Relaxed point defects in SnAl7Cu24 (Fm-3m)

Each is one defect in a periodic cell, named by the atoms that it adds and removes. Nearby atoms may have rearranged, and its site needn't be the most stable one. Unless it was free, the lattice is the bulk crystal's, which may come from another functional.

Al in place of one Sn atom (Al15Cu48Sn), relaxed in r2SCAN:
64
Lattice="-5.7816 5.7816 -5.7816 5.7816 5.7816 -5.7816 5.7816 -5.7816 -5.7816" pbc="T T T"
Al 5.764 5.764 -14.454
Cu 1.45 1.45 -13.004
Cu 4.332 1.45 -13.004
Cu 1.45 4.332 -13.004
Cu 4.332 4.332 -13.004
Cu 2.891 2.891 -11.576
Al 5.799 2.891 -11.581
Al 2.891 5.799 -11.581
Al 8.672 0.018 -11.546
Al 0.018 8.672 -11.546
Cu 1.395 1.395 -10.168
Cu 4.387 1.395 -10.168
Cu 1.395 4.387 -10.168
Cu 4.387 4.387 -10.168
Cu 1.45 -1.441 -10.113
Cu 4.332 -1.441 -10.113
Cu -1.441 1.45 -10.113
Cu 7.222 1.45 -10.113
Cu -1.441 4.332 -10.113
Cu 7.222 4.332 -10.113
Cu 1.45 7.222 -10.113
Cu 4.332 7.222 -10.113
Cu 2.891 -0.013 -8.672
Al 5.799 -0.018 -8.672
Cu 8.672 0 -8.672
Cu -0.013 2.891 -8.672
Sn 2.891 2.891 -8.672
Cu 5.794 2.891 -8.672
Al -0.018 5.799 -8.672
Cu 2.891 5.794 -8.672
Cu 0 8.672 -8.672
Cu 1.45 -1.441 -7.232
Cu 4.332 -1.441 -7.232
Cu 1.395 1.395 -7.176
Cu 4.387 1.395 -7.176
Cu -1.441 1.45 -7.232
Cu 7.222 1.45 -7.232
Cu -1.441 4.332 -7.232
Cu 7.222 4.332 -7.232
Cu 1.395 4.387 -7.176
Cu 4.387 4.387 -7.176
Cu 1.45 7.222 -7.232
Cu 4.332 7.222 -7.232
Cu 2.891 -2.891 -5.782
Al 5.764 -2.891 -5.799
Cu 0 0 -5.782
Al 2.891 -0.018 -5.764
Cu 5.782 0 -5.782
Cu -2.891 2.891 -5.782
Al -0.018 2.891 -5.764
Cu 2.891 2.891 -5.769
Al -2.891 5.764 -5.799
Cu 0 5.782 -5.782
Cu 1.45 1.45 -4.341
Cu 4.332 1.45 -4.341
Cu 1.45 4.332 -4.341
Cu 4.332 4.332 -4.341
Al 2.891 -2.891 -2.891
Al 0.018 0.018 -2.891
Cu 2.891 0 -2.891
Al -2.891 2.891 -2.891
Cu 0 2.891 -2.891
Al 2.891 2.891 -2.891
Cu 0 0 0

One Sn vacancy (Al14Cu48Sn), relaxed in r2SCAN:
63
Lattice="-5.7816 5.7816 -5.7816 5.7816 5.7816 -5.7816 5.7816 -5.7816 -5.7816" pbc="T T T"
Cu 5.757 3.02 -14.454
Cu 4.273 4.411 -12.994
Cu 4.346 7.168 -12.924
Al 5.778 2.859 -11.666
Cu 2.925 2.856 -11.63
Al 0.001 3.003 -11.514
Al 2.778 5.78 -11.514
Al -0.004 8.641 -11.46
Cu 5.806 -0.025 -11.435
Cu 1.433 1.387 -10.22
Cu 4.348 1.433 -10.151
Cu 10.127 1.386 -10.202
Cu 4.395 4.349 -10.22
Cu 1.526 -1.44 -10.115
Cu 4.27 -1.439 -10.095
Cu 10.055 -1.371 -10.132
Cu 7.221 1.512 -10.095
Cu 7.221 4.255 -10.115
Cu 7.287 -1.505 -10.036
Cu -1.367 4.442 -9.994
Cu -1.262 7.043 -9.976
Cu 1.34 7.148 -9.994
Cu 1.198 4.584 -9.943
Cu 5.707 -2.875 -8.672
Al 0.015 -0.008 -8.672
Cu 2.881 0.034 -8.672
Al 5.792 -0.01 -8.672
Cu 8.657 0.075 -8.672
Cu -0.044 2.758 -8.672
Al -2.795 2.879 -8.672
Cu 5.748 2.9 -8.672
Sn 2.811 2.97 -8.672
Cu 3.024 5.825 -8.672
Al 5.79 5.767 -8.672
Al -2.779 8.56 -8.672
Al 2.903 8.577 -8.672
Cu -1.367 4.442 -7.351
Cu 1.198 4.584 -7.402
Cu -1.262 7.043 -7.369
Cu 1.34 7.148 -7.351
Cu 7.287 -1.505 -7.309
Cu 7.152 -4.273 -7.213
Cu 1.526 -1.44 -7.23
Cu 4.27 -1.439 -7.25
Cu 4.348 1.433 -7.194
Cu 7.221 1.512 -7.25
Cu 7.221 4.255 -7.23
Cu 4.396 -4.346 -7.142
Cu 1.433 1.387 -7.125
Cu 4.395 4.349 -7.125
Cu 5.806 -0.025 -5.91
Al -2.859 5.786 -5.885
Cu 2.904 -2.904 -5.782
Cu 0.063 -0.063 -5.782
Cu -2.878 2.878 -5.782
Al 0.001 3.003 -5.83
Cu -5.719 5.719 -5.782
Al 2.778 5.78 -5.83
Al 2.922 0.004 -5.678
Cu 2.925 2.856 -5.715
Cu -1.386 1.436 -4.421
Cu 1.371 1.508 -4.351
Cu 2.762 0.025 -2.891
